Relaxed crystal structures

NaCu3Co4O12 (Im-3), relaxed in r2SCAN:
{"group": "Im-3", "cell": {"a": 7.026}, "sites": [["Na", "2a", 0, 0, 0], ["Cu", "6b", 0, 0.5, 0.5], ["Co", "8c", 0.25, 0.25, 0.25], ["O", "24g", 0, 0.1793, 0.3108]]}

AgCu3Co4O12 (Im-3), relaxed in r2SCAN:
{"group": "Im-3", "cell": {"a": 7.064}, "sites": [["Ag", "2a", 0, 0, 0], ["Cu", "6b", 0, 0.5, 0.5], ["Co", "8c", 0.25, 0.25, 0.25], ["O", "24g", 0, 0.1792, 0.3117]]}

CaCu3Ir4O12 (Im-3), relaxed in r2SCAN:
{"group": "Im-3", "cell": {"a": 7.457}, "sites": [["Ca", "2a", 0, 0, 0], ["Cu", "6b", 0, 0.5, 0.5], ["Ir", "8c", 0.25, 0.25, 0.25], ["O", "24g", 0, 0.1701, 0.3071]]}

KCu3Co4O12 (Im-3), relaxed in r2SCAN:
{"group": "Im-3", "cell": {"a": 7.08}, "sites": [["K", "2a", 0, 0, 0], ["Cu", "6b", 0, 0.5, 0.5], ["Co", "8c", 0.25, 0.25, 0.25], ["O", "24g", 0, 0.1832, 0.3157]]}
